Relaxed crystal structures

GdW3(N3)24 (P3), relaxed in r2SCAN+rVV10:
{"group": "P3", "cell": {"a": 9.413, "c": 14.59}, "sites": [["Gd", "1b", "1/3", "2/3", 0.0158], ["W", "1b", "1/3", "2/3", 0.5022], ["W", "1c", "2/3", "1/3", 1.001], ["W", "1c", "2/3", "1/3", 0.4974], ["N", "3d", 0.1236, 0.5112, 0.9107], ["N", "3d", 0.0911, 0.4366, 0.8406], ["N", "3d", 0.0557, 0.3648, 0.7726], ["N", "3d", 0.224, 0.8207, 0.075], ["N", "3d", 0.2191, 0.9431, 0.0874], ["N", "3d", 0.2134, 0.0605, 0.1], ["N", "3d", 0.1425, 0.5411, 0.4171], ["N", "3d", 0.119, 0.4643, 0.3473], ["N", "3d", 0.0903, 0.39, 0.2814], ["N", "3d", 0.2299, 0.7646, 0.5762], ["N", "3d", 0.2217, 0.8887, 0.5776], ["N", "3d", 0.2102, 0.0027, 0.582], ["N", "3d", 0.8599, 0.4491, 0.0856], ["N", "3d", 0.8871, 0.5128, 0.1599], ["N", "3d", 0.9203, 0.5761, 0.2295], ["N", "3d", 0.763, 0.2292, 0.9272], ["N", "3d", 0.7739, 0.1075, 0.9195], ["N", "3d", 0.7888, 0.9963, 0.9087], ["N", "3d", 0.8587, 0.457, 0.5816], ["N", "3d", 0.8871, 0.5271, 0.6541], ["N", "3d", 0.9217, 0.5955, 0.7222], ["N", "3d", 0.7712, 0.2372, 0.4232], ["N", "3d", 0.7789, 0.1131, 0.4191], ["N", "3d", 0.7902, 0.9992, 0.4122]]}

GdHfW3(N2)(N3)23 (P1), relaxed in r2SCAN+rVV10:
{"group": "P1", "cell": {"a": 9.829, "b": 9.669, "c": 14.155, "alpha": 88.22, "beta": 89.07, "gamma": 120.69}, "sites": [["Gd", "1a", -0.0308, -0.0305, 0.0317], ["Hf", "1a", 0.6435, 0.2977, 1.0032], ["W", "1a", 0.3011, 0.6132, -0.0033], ["W", "1a", 0.3362, 0.6779, 0.4979], ["W", "1a", 0.6683, 0.3538, 0.5051], ["N", "1a", 0.124, 0.5304, 0.9096], ["N", "1a", 0.4179, 0.5448, 0.9115], ["N", "1a", 0.404, 0.8278, 0.9227], ["N", "1a", 0.0855, 0.4715, 0.834], ["N", "1a", 0.5081, 0.6118, 0.8438], ["N", "1a", 0.3693, 0.8598, 0.8469], ["N", "1a", 0.0441, 0.4127, 0.7634], ["N", "1a", 0.5929, 0.6656, 0.7797], ["N", "1a", 0.341, 0.8974, 0.7762], ["N", "1a", 0.2101, 0.706, 0.0906], ["N", "1a", 0.194, 0.3931, 0.0618], ["N", "1a", 0.4899, 0.6885, 0.0856], ["N", "1a", 0.1835, 0.8107, 0.096], ["N", "1a", 0.1311, 0.2615, 0.0839], ["N", "1a", 0.6142, 0.6996, 0.0825], ["N", "1a", 0.1508, -0.0912, 0.1053], ["N", "1a", 0.7379, 0.7116, 0.0819], ["N", "1a", 0.826, 0.4283, 0.0926], ["N", "1a", 0.4855, 0.3219, 0.0886], ["N", "1a", 0.5993, 0.0837, 0.0912], ["N", "1a", 0.867, 0.5032, 0.163], ["N", "1a", 0.4562, 0.3516, 0.1653], ["N", "1a", 0.7016, 0.0587, 0.1082], ["N", "1a", 0.91, 0.5764, 0.2291], ["N", "1a", 0.4234, 0.3811, 0.2365], ["N", "1a", 0.8034, 0.0353, 0.126], ["N", "1a", 0.7623, 0.2084, 0.9115], ["N", "1a", 0.7527, 0.5097, 0.9082], ["N", "1a", 0.4455, 0.1896, 0.9085], ["N", "1a", 0.79, 0.1044, 0.9123], ["N", "1a", 0.8576, 0.6406, 0.919], ["N", "1a", 0.3141, 0.1592, 0.9159], ["N", "1a", 0.8198, 1.0022, 0.9112], ["N", "1a", -0.0393, 0.7706, 0.9287], ["N", "1a", 0.1841, 0.129, 0.9215], ["N", "1a", 0.1608, 0.5666, 0.4079], ["N", "1a", 0.4642, 0.6214, 0.4131], ["N", "1a", 0.414, 0.8772, 0.4141], ["N", "1a", 0.1314, 0.4852, 0.34], ["N", "1a", 0.5596, 0.6842, 0.3482], ["N", "1a", 0.3781, 0.9222, 0.3438], ["N", "1a", 0.0974, 0.408, 0.2757], ["N", "1a", 0.6499, 0.7379, 0.2866], ["N", "1a", 0.3505, 0.9721, 0.2776], ["N", "1a", 0.2304, 0.764, 0.5744], ["N", "1a", 0.2331, 0.4728, 0.5724], ["N", "1a", 0.5228, 0.7732, 0.5772], ["N", "1a", 0.2283, 0.8871, 0.5808], ["N", "1a", 0.1088, 0.3464, 0.5739], ["N", "1a", 0.6519, 0.7861, 0.5761], ["N", "1a", 0.2214, -0.0006, 0.5901], ["N", "1a", 0.9942, 0.2259, 0.5784], ["N", "1a", 0.7743, 0.8021, 0.5782], ["N", "1a", 0.8503, 0.4699, 0.5898], ["N", "1a", 0.545, 0.4101, 0.5933], ["N", "1a", 0.6034, 0.1574, 0.5877], ["N", "1a", 0.8878, 0.5621, 0.6528], ["N", "1a", 0.4497, 0.3552, 0.6585], ["N", "1a", 0.6526, 0.115, 0.653], ["N", "1a", 0.9294, 0.649, 0.7126], ["N", "1a", 0.3598, 0.31, 0.7205], ["N", "1a", 0.6929, 0.0682, 0.7147], ["N", "1a", 0.774, 0.2729, 0.422], ["N", "1a", 0.7653, 0.5573, 0.4288], ["N", "1a", 0.4773, 0.2547, 0.43], ["N", "1a", 0.779, 0.1514, 0.4155], ["N", "1a", 0.8922, 0.6805, 0.4205], ["N", "1a", 0.3497, 0.2443, 0.4275], ["N", "1a", 0.7885, 1.0403, 0.4062], ["N", "1a", 0.009, 0.7982, 0.4099], ["N", "1a", 0.2285, 0.2303, 0.4214]]}

MnW4(NO)(N3)23 (P1), relaxed in r2SCAN+rVV10:
{"group": "P1", "cell": {"a": 9.449, "b": 9.188, "c": 14.394, "alpha": 89.5, "beta": 90.11, "gamma": 120.85}, "sites": [["Mn", "1a", 0.0135, 0.0235, 0.0127], ["O", "1a", 0.0869, 0.259, 0.067], ["W", "1a", 0.3028, 0.6153, -0.0058], ["W", "1a", 0.6534, 0.33, 1.0041], ["W", "1a", 0.3356, 0.6648, 0.5022], ["W", "1a", 0.6686, 0.3353, 0.4983], ["N", "1a", 0.1326, 0.5608, 0.8942], ["N", "1a", 0.4284, 0.5527, 0.9062], ["N", "1a", 0.4211, 0.8553, 0.9239], ["N", "1a", 0.0886, 0.4601, 0.8322], ["N", "1a", 0.5205, 0.6381, 0.8438], ["N", "1a", 0.3755, 0.8838, 0.8514], ["N", "1a", 0.047, 0.3697, 0.7707], ["N", "1a", 0.6086, 0.707, 0.7836], ["N", "1a", 0.3352, 0.9166, 0.7832], ["N", "1a", 0.2082, 0.7296, 0.0789], ["N", "1a", 0.1878, 0.408, 0.0437], ["N", "1a", 0.5146, 0.7238, 0.0794], ["N", "1a", 0.1999, 0.8529, 0.0766], ["N", "1a", 0.6577, 0.785, 0.079], ["N", "1a", 0.1853, -0.0291, 0.0786], ["N", "1a", 0.8, 0.8429, 0.0845], ["N", "1a", 0.8398, 0.4645, 0.0883], ["N", "1a", 0.5163, 0.3825, 0.0829], ["N", "1a", 0.5937, 0.1319, 0.0856], ["N", "1a", 0.8765, 0.5434, 0.1595], ["N", "1a", 0.4369, 0.3421, 0.1538], ["N", "1a", 0.6489, 0.1013, 0.1536], ["N", "1a", 0.9186, 0.6207, 0.2257], ["N", "1a", 0.3603, 0.3081, 0.2198], ["N", "1a", 0.6961, 0.0664, 0.2177], ["N", "1a", 0.7722, 0.2484, 0.9259], ["N", "1a", 0.7472, 0.5378, 0.924], ["N", "1a", 0.4614, 0.2163, 0.92], ["N", "1a", 0.8014, 0.1377, 0.9232], ["N", "1a", 0.8669, 0.6753, 0.9218], ["N", "1a", 0.3272, 0.1949, 0.9117], ["N", "1a", 0.8354, 0.0348, 0.9181], ["N", "1a", -0.0214, 0.8101, 0.9179], ["N", "1a", 0.1962, 0.1698, 0.9027], ["N", "1a", 0.1429, 0.5403, 0.4163], ["N", "1a", 0.4574, 0.5958, 0.4162], ["N", "1a", 0.4077, 0.8646, 0.4159], ["N", "1a", 0.1159, 0.4736, 0.3415], ["N", "1a", 0.5338, 0.6407, 0.3446], ["N", "1a", 0.3637, 0.8905, 0.3424], ["N", "1a", 0.0827, 0.4079, 0.2713], ["N", "1a", 0.6082, 0.6771, 0.2774], ["N", "1a", 0.327, 0.923, 0.2732], ["N", "1a", 0.2357, 0.7641, 0.5781], ["N", "1a", 0.2333, 0.4553, 0.5766], ["N", "1a", 0.5372, 0.7697, 0.577], ["N", "1a", 0.227, 0.8898, 0.5861], ["N", "1a", 0.105, 0.3211, 0.579], ["N", "1a", 0.6699, 0.7805, 0.581], ["N", "1a", 0.2142, 0.0047, 0.5966], ["N", "1a", 0.9867, 0.1936, 0.5842], ["N", "1a", 0.7957, 0.7945, 0.5882], ["N", "1a", 0.8614, 0.4623, 0.5842], ["N", "1a", 0.5465, 0.4052, 0.5831], ["N", "1a", 0.6001, 0.1387, 0.5844], ["N", "1a", 0.8833, 0.5353, 0.6568], ["N", "1a", 0.4767, 0.3614, 0.6569], ["N", "1a", 0.6489, 0.1155, 0.6574], ["N", "1a", 0.91, 0.6067, 0.7249], ["N", "1a", 0.4079, 0.3245, 0.726], ["N", "1a", 0.6905, 0.0869, 0.7258], ["N", "1a", 0.7698, 0.2365, 0.4214], ["N", "1a", 0.7722, 0.5455, 0.4237], ["N", "1a", 0.4669, 0.2317, 0.4226], ["N", "1a", 0.7797, 0.1108, 0.4177], ["N", "1a", 0.901, 0.6793, 0.4218], ["N", "1a", 0.3338, 0.2206, 0.4212], ["N", "1a", 0.7932, 0.9956, 0.4108], ["N", "1a", 0.02, 0.8063, 0.4166], ["N", "1a", 0.2077, 0.2065, 0.4163]]}

FeW4(N3)23NF (P1), relaxed in r2SCAN+rVV10:
{"group": "P1", "cell": {"a": 9.182, "b": 9.46, "c": 14.339, "alpha": 90.2, "beta": 90.84, "gamma": 119.81}, "sites": [["Fe", "1a", 0.1284, 0.3219, 0.1535], ["F", "1a", 0.9475, 0.1465, 0.1066], ["W", "1a", 0.3338, 0.6703, 0.0062], ["W", "1a", 0.6845, 0.3298, 0.9996], ["W", "1a", 0.3383, 0.6724, 0.5016], ["W", "1a", 0.6649, 0.3286, 0.4992], ["N", "1a", 0.1487, 0.5651, 0.9067], ["N", "1a", 0.4626, 0.596, 0.9225], ["N", "1a", 0.4226, 0.8787, 0.915], ["N", "1a", 0.1267, 0.4887, 0.8362], ["N", "1a", 0.5309, 0.645, 0.8492], ["N", "1a", 0.3697, 0.8982, 0.8423], ["N", "1a", 0.0984, 0.4136, 0.7688], ["N", "1a", 0.598, 0.6852, 0.7797], ["N", "1a", 0.3229, 0.922, 0.7726], ["N", "1a", 0.2265, 0.7767, 0.0754], ["N", "1a", 0.2373, 0.4937, 0.0773], ["N", "1a", 0.5517, 0.7904, 0.0777], ["N", "1a", 0.2244, 0.9028, 0.0734], ["N", "1a", 0.6805, 0.7865, 0.0809], ["N", "1a", 0.2159, 0.0186, 0.0764], ["N", "1a", 0.8035, 0.7851, 0.0864], ["N", "1a", 0.8698, 0.4476, 0.0937], ["N", "1a", 0.5587, 0.4095, 0.0942], ["N", "1a", 0.6032, 0.1411, 0.0845], ["N", "1a", 0.8953, 0.5319, 0.1619], ["N", "1a", 0.4459, 0.3571, 0.1446], ["N", "1a", 0.6356, 0.1106, 0.1607], ["N", "1a", 0.9276, 0.6112, 0.2272], ["N", "1a", 0.3347, 0.312, 0.1966], ["N", "1a", 0.6606, 0.0751, 0.2324], ["N", "1a", 0.7902, 0.2367, 0.9267], ["N", "1a", 0.7809, 0.5311, 0.9304], ["N", "1a", 0.4753, 0.24, 0.9295], ["N", "1a", 0.8015, 0.1145, 0.9222], ["N", "1a", 0.8945, 0.6692, 0.9217], ["N", "1a", 0.3408, 0.2341, 0.9236], ["N", "1a", 0.8156, 1.0034, 0.9134], ["N", "1a", -0.0023, 0.7982, 0.9086], ["N", "1a", 0.2134, 0.2241, 0.9147], ["N", "1a", 0.1297, 0.5425, 0.4078], ["N", "1a", 0.4577, 0.5989, 0.4162], ["N", "1a", 0.3948, 0.8516, 0.4126], ["N", "1a", 0.1022, 0.4626, 0.3401], ["N", "1a", 0.5279, 0.639, 0.3424], ["N", "1a", 0.3386, 0.8823, 0.344], ["N", "1a", 0.0636, 0.3785, 0.2749], ["N", "1a", 0.5954, 0.6707, 0.2733], ["N", "1a", 0.2926, 0.9192, 0.2796], ["N", "1a", 0.2275, 0.7654, 0.5741], ["N", "1a", 0.234, 0.4709, 0.57], ["N", "1a", 0.5403, 0.7775, 0.5784], ["N", "1a", 0.2181, 0.8883, 0.5789], ["N", "1a", 0.1136, 0.3365, 0.5768], ["N", "1a", 0.6744, 0.783, 0.5854], ["N", "1a", 0.2063, 0.0012, 0.5862], ["N", "1a", 1.0045, 0.2091, 0.587], ["N", "1a", 0.8017, 0.7929, 0.5952], ["N", "1a", 0.8619, 0.456, 0.5849], ["N", "1a", 0.5376, 0.3982, 0.5819], ["N", "1a", 0.5983, 0.1425, 0.5858], ["N", "1a", 0.8837, 0.5289, 0.6579], ["N", "1a", 0.467, 0.3531, 0.6554], ["N", "1a", 0.6525, 0.1185, 0.6577], ["N", "1a", 0.9099, 0.5997, 0.726], ["N", "1a", 0.3982, 0.3148, 0.724], ["N", "1a", 0.6995, 0.0899, 0.7247], ["N", "1a", 0.7722, 0.2307, 0.4254], ["N", "1a", 0.7592, 0.5259, 0.4224], ["N", "1a", 0.4585, 0.2221, 0.4203], ["N", "1a", 0.7768, 0.1055, 0.4218], ["N", "1a", 0.8794, 0.6613, 0.4211], ["N", "1a", 0.3254, 0.2181, 0.4149], ["N", "1a", 0.7849, 0.9901, 0.4153], ["N", "1a", -0.0102, 0.7898, 0.4164], ["N", "1a", 0.1983, 0.2103, 0.4069]]}

FeW4(N3)23NF (P1), relaxed in r2SCAN+rVV10:
{"group": "P1", "cell": {"a": 9.222, "b": 18.876, "c": 7.19, "alpha": 90.45, "beta": 90.74, "gamma": 119.9}, "sites": [["Fe", "1a", 0.118, 0.1641, 0.3112], ["F", "1a", 0.9432, 0.0743, 0.2119], ["W", "1a", 0.338, 0.3385, 0.0203], ["W", "1a", 0.6773, 0.1633, 1.0145], ["W", "1a", 0.3405, 0.8335, 0.0015], ["W", "1a", 0.6718, 0.6659, 0.9892], ["N", "1a", 0.1333, 0.2773, 0.81], ["N", "1a", 0.1027, 0.2353, 0.6796], ["N", "1a", 0.0598, 0.1899, 0.5521], ["N", "1a", 0.4539, 0.2956, 0.8523], ["N", "1a", 0.5178, 0.3154, 0.7023], ["N", "1a", 0.5782, 0.3298, 0.5599], ["N", "1a", 0.406, 0.4315, 0.8232], ["N", "1a", 0.3515, 0.4448, 0.6835], ["N", "1a", 0.3042, 0.4601, 0.5503], ["N", "1a", 0.2252, 0.3903, 0.1499], ["N", "1a", 0.2262, 0.4545, 0.1487], ["N", "1a", 0.2207, 0.5131, 0.1585], ["N", "1a", 0.2301, 0.2478, 0.1512], ["N", "1a", 0.548, 0.3975, 0.1641], ["N", "1a", 0.6764, 0.3959, 0.1796], ["N", "1a", 0.8002, 0.3971, 0.1976], ["N", "1a", 0.8618, 0.2235, 0.1995], ["N", "1a", 0.8862, 0.266, 0.3361], ["N", "1a", 0.9159, 0.3056, 0.4661], ["N", "1a", 0.5508, 0.2024, 0.1986], ["N", "1a", 0.4328, 0.1755, 0.2917], ["N", "1a", 0.3181, 0.1525, 0.3888], ["N", "1a", 0.5984, 0.0681, 0.1812], ["N", "1a", 0.6378, 0.0544, 0.3314], ["N", "1a", 0.6701, 0.0387, 0.4724], ["N", "1a", 0.7838, 0.1172, 0.8665], ["N", "1a", 0.7944, 0.0559, 0.8549], ["N", "1a", 0.808, 0.0001, 0.8348], ["N", "1a", 0.7706, 0.2638, 0.8741], ["N", "1a", 0.8839, 0.3333, 0.8598], ["N", "1a", 0.9872, 0.3983, 0.8368], ["N", "1a", 0.4682, 0.1157, 0.8713], ["N", "1a", 0.3349, 0.1132, 0.8571], ["N", "1a", 0.2084, 0.1086, 0.8368], ["N", "1a", 0.1453, 0.7725, 0.8262], ["N", "1a", 0.4668, 0.8016, 0.8271], ["N", "1a", 0.4077, 0.9307, 0.8361], ["N", "1a", 0.1189, 0.7364, 0.6796], ["N", "1a", 0.5436, 0.8275, 0.6861], ["N", "1a", 0.3537, 0.9454, 0.6974], ["N", "1a", 0.0875, 0.7014, 0.5418], ["N", "1a", 0.6184, 0.8497, 0.5535], ["N", "1a", 0.3089, 0.9632, 0.5669], ["N", "1a", 0.234, 0.881, 0.1551], ["N", "1a", 0.2444, 0.7337, 0.1467], ["N", "1a", 0.5473, 0.8866, 0.1531], ["N", "1a", 0.2225, 0.9419, 0.1586], ["N", "1a", 0.1199, 0.6673, 0.1549], ["N", "1a", 0.6813, 0.8896, 0.1603], ["N", "1a", 0.2078, -0.0021, 0.1675], ["N", "1a", 1.006, 0.6045, 0.1698], ["N", "1a", 0.808, 0.8939, 0.1737], ["N", "1a", 0.8707, 0.7299, 0.1611], ["N", "1a", 0.5507, 0.7044, 0.1569], ["N", "1a", 0.6031, 0.5744, 0.1666], ["N", "1a", 0.8943, 0.7666, 0.3062], ["N", "1a", 0.4828, 0.6837, 0.3045], ["N", "1a", 0.6509, 0.5619, 0.3127], ["N", "1a", 0.9238, 0.8027, 0.4426], ["N", "1a", 0.4157, 0.6664, 0.4427], ["N", "1a", 0.6913, 0.5464, 0.4494], ["N", "1a", 0.7754, 0.6149, 0.8457], ["N", "1a", 0.7695, 0.7646, 0.8364], ["N", "1a", 0.466, 0.6144, 0.8375], ["N", "1a", 0.7818, 0.5526, 0.8384], ["N", "1a", 0.8912, 0.8319, 0.8332], ["N", "1a", 0.3326, 0.6114, 0.8243], ["N", "1a", 0.7914, 0.4953, 0.8248], ["N", "1a", 0.0028, 0.8959, 0.8228], ["N", "1a", 0.2057, 0.6066, 0.8061]]}

FeW4(N3)23NBr (P1), relaxed in r2SCAN+rVV10:
{"group": "P1", "cell": {"a": 9.412, "b": 19.008, "c": 7.176, "alpha": 89.02, "beta": 90.32, "gamma": 119.04}, "sites": [["Fe", "1a", 0.168, 0.174, 0.3598], ["Br", "1a", 0.9631, 0.0519, 0.2657], ["W", "1a", 0.3549, 0.3427, 0.0436], ["W", "1a", 0.6943, 0.1696, 1.0035], ["W", "1a", 0.32, 0.8252, -0.0086], ["W", "1a", 0.663, 0.6617, 0.9896], ["N", "1a", 0.148, 0.2826, 0.8482], ["N", "1a", 0.1313, 0.244, 0.7177], ["N", "1a", 0.1054, 0.2023, 0.5902], ["N", "1a", 0.4618, 0.2983, 0.8696], ["N", "1a", 0.5264, 0.32, 0.719], ["N", "1a", 0.5878, 0.3362, 0.5763], ["N", "1a", 0.4157, 0.4335, 0.8373], ["N", "1a", 0.3595, 0.4461, 0.6985], ["N", "1a", 0.3103, 0.461, 0.5659], ["N", "1a", 0.2446, 0.3939, 0.1724], ["N", "1a", 0.2352, 0.455, 0.1647], ["N", "1a", 0.2207, 0.5109, 0.1693], ["N", "1a", 0.2569, 0.2538, 0.1842], ["N", "1a", 0.5636, 0.4007, 0.1726], ["N", "1a", 0.6862, 0.3961, 0.1873], ["N", "1a", 0.8047, 0.3944, 0.2033], ["N", "1a", 0.8719, 0.2242, 0.186], ["N", "1a", 0.8989, 0.2619, 0.3276], ["N", "1a", 0.9312, 0.2975, 0.4613], ["N", "1a", 0.5721, 0.2065, 0.1926], ["N", "1a", 0.4676, 0.1823, 0.3029], ["N", "1a", 0.366, 0.1623, 0.4158], ["N", "1a", 0.6113, 0.0719, 0.1691], ["N", "1a", 0.625, 0.0598, 0.3318], ["N", "1a", 0.6354, 0.0457, 0.4842], ["N", "1a", 0.7945, 0.1223, 0.853], ["N", "1a", 0.7933, 0.0586, 0.8395], ["N", "1a", 0.7958, 0.0003, 0.82], ["N", "1a", 0.7867, 0.2709, 0.8645], ["N", "1a", 0.8989, 0.3389, 0.8549], ["N", "1a", 1.0022, 0.4026, 0.8371], ["N", "1a", 0.4927, 0.1261, 0.8627], ["N", "1a", 0.3582, 0.1191, 0.8561], ["N", "1a", 0.2306, 0.1103, 0.8424], ["N", "1a", 0.1341, 0.7682, 0.8173], ["N", "1a", 0.4492, 0.7965, 0.8182], ["N", "1a", 0.3876, 0.9238, 0.8281], ["N", "1a", 0.1055, 0.7311, 0.6749], ["N", "1a", 0.5336, 0.8256, 0.6823], ["N", "1a", 0.3322, 0.9426, 0.6968], ["N", "1a", 0.0724, 0.6955, 0.5409], ["N", "1a", 0.6141, 0.8505, 0.5536], ["N", "1a", 0.2861, 0.9636, 0.5723], ["N", "1a", 0.2184, 0.8728, 0.1498], ["N", "1a", 0.2253, 0.7255, 0.1395], ["N", "1a", 0.5189, 0.8748, 0.145], ["N", "1a", 0.2326, 0.9395, 0.153], ["N", "1a", 0.1045, 0.6606, 0.1529], ["N", "1a", 0.6457, 0.8732, 0.1439], ["N", "1a", 0.2443, 0.0016, 0.1601], ["N", "1a", 0.9941, 0.5991, 0.1725], ["N", "1a", 0.766, 0.8733, 0.1498], ["N", "1a", 0.8523, 0.7236, 0.1604], ["N", "1a", 0.537, 0.6974, 0.1516], ["N", "1a", 0.5969, 0.5707, 0.1722], ["N", "1a", 0.879, 0.7615, 0.3012], ["N", "1a", 0.4735, 0.6807, 0.3028], ["N", "1a", 0.6449, 0.559, 0.3191], ["N", "1a", 0.9118, 0.7984, 0.4334], ["N", "1a", 0.4101, 0.6674, 0.444], ["N", "1a", 0.6858, 0.5444, 0.4571], ["N", "1a", 0.7693, 0.6128, 0.8488], ["N", "1a", 0.7591, 0.7601, 0.8322], ["N", "1a", 0.466, 0.6122, 0.8375], ["N", "1a", 0.7809, 0.5523, 0.8425], ["N", "1a", 0.8787, 0.8256, 0.8326], ["N", "1a", 0.3357, 0.6099, 0.8276], ["N", "1a", 0.7959, 0.497, 0.8295], ["N", "1a", -0.0116, 0.8881, 0.8276], ["N", "1a", 0.2121, 0.6059, 0.8128]]}

FeW4(N3)23NBr (P1), relaxed in r2SCAN+rVV10:
{"group": "P1", "cell": {"a": 9.26, "b": 19.498, "c": 7.167, "alpha": 89.47, "beta": 88.7, "gamma": 120.6}, "sites": [["Fe", "1a", 0.0501, 0.0076, 0.0031], ["Br", "1a", 0.7423, 0.2517, 0.2074], ["W", "1a", 0.6418, 0.1467, 0.9741], ["W", "1a", 0.6663, 0.6654, 0.0033], ["W", "1a", 0.3365, 0.8275, -0.007], ["W", "1a", 0.3356, 0.3449, 0.0208], ["N", "1a", 0.2677, 0.0675, 0.1084], ["N", "1a", 0.5606, 0.1965, 0.7911], ["N", "1a", 0.5656, 0.055, 0.7996], ["N", "1a", 0.8624, 0.2022, 0.8287], ["N", "1a", 0.473, 0.1767, 0.6577], ["N", "1a", 0.6332, 0.0442, 0.6665], ["N", "1a", 0.9143, 0.2535, 0.7077], ["N", "1a", 0.3914, 0.1604, 0.5297], ["N", "1a", 0.6897, 0.03, 0.5402], ["N", "1a", 0.9724, 0.3019, 0.5936], ["N", "1a", 0.4093, 0.0931, 0.0862], ["N", "1a", 0.7388, 0.092, 0.1286], ["N", "1a", -0.0194, 0.4624, 0.4559], ["N", "1a", 0.8077, 0.0557, 0.1399], ["N", "1a", 1.0296, 0.4475, 0.3322], ["N", "1a", 0.875, 0.0197, 0.1617], ["N", "1a", 0.5437, 0.7001, 0.8348], ["N", "1a", 0.5967, 0.5734, 0.8366], ["N", "1a", 0.8625, 0.7278, 0.8258], ["N", "1a", 0.4658, 0.6765, 0.6943], ["N", "1a", 0.6544, 0.5614, 0.6966], ["N", "1a", 0.8858, 0.7677, 0.6865], ["N", "1a", 0.3901, 0.6562, 0.5624], ["N", "1a", 0.7035, 0.5469, 0.5652], ["N", "1a", 0.9141, 0.8063, 0.5551], ["N", "1a", 0.7656, 0.7651, 0.1521], ["N", "1a", 0.4597, 0.6158, 0.1613], ["N", "1a", 0.7708, 0.6197, 0.1554], ["N", "1a", 0.8751, 0.8328, 0.1462], ["N", "1a", 0.3312, 0.6176, 0.1693], ["N", "1a", 0.7781, 0.5596, 0.1653], ["N", "1a", 0.9775, 0.8989, 0.1485], ["N", "1a", 0.209, 0.6175, 0.1828], ["N", "1a", 0.7877, 0.5042, 0.1798], ["N", "1a", 0.1359, 0.773, 0.1721], ["N", "1a", 0.4652, 0.7991, 0.1667], ["N", "1a", 0.409, 0.9249, 0.1472], ["N", "1a", 0.1122, 0.7395, 0.3216], ["N", "1a", 0.5367, 0.8207, 0.3116], ["N", "1a", 0.3594, 0.9398, 0.289], ["N", "1a", 0.08, 0.7064, 0.4623], ["N", "1a", 0.6098, 0.8393, 0.4459], ["N", "1a", 0.3165, 0.9569, 0.4218], ["N", "1a", 0.2262, 0.8712, 0.8305], ["N", "1a", 0.238, 0.729, 0.8539], ["N", "1a", 0.5469, 0.8842, 0.8305], ["N", "1a", 0.2006, 0.9245, 0.8199], ["N", "1a", 0.1138, 0.6643, 0.8415], ["N", "1a", 0.6925, 0.9076, 0.8336], ["N", "1a", 0.1702, 0.9748, 0.8071], ["N", "1a", 0.9999, 0.6027, 0.8255], ["N", "1a", 0.8352, 0.9332, 0.8257], ["N", "1a", 0.1322, 0.2735, 0.1778], ["N", "1a", 0.4542, 0.3094, 0.1923], ["N", "1a", 0.3951, 0.4329, 0.1966], ["N", "1a", 0.0984, 0.2262, 0.3048], ["N", "1a", 0.5165, 0.329, 0.3424], ["N", "1a", 0.3655, 0.4477, 0.3501], ["N", "1a", 0.0609, 0.1814, 0.4257], ["N", "1a", 0.5784, 0.3455, 0.4832], ["N", "1a", 0.3419, 0.4662, 0.4925], ["N", "1a", 0.2284, 0.3911, 0.8783], ["N", "1a", 0.2615, 0.2502, 0.8535], ["N", "1a", 0.5473, 0.3988, 0.8741], ["N", "1a", 0.2085, 0.4475, 0.8725], ["N", "1a", 0.1745, 0.1798, 0.8577], ["N", "1a", 0.672, 0.3934, 0.864], ["N", "1a", 0.1891, 0.5003, 0.8603], ["N", "1a", 0.0948, 0.1116, 0.8528], ["N", "1a", 0.7907, 0.3904, 0.8508]]}
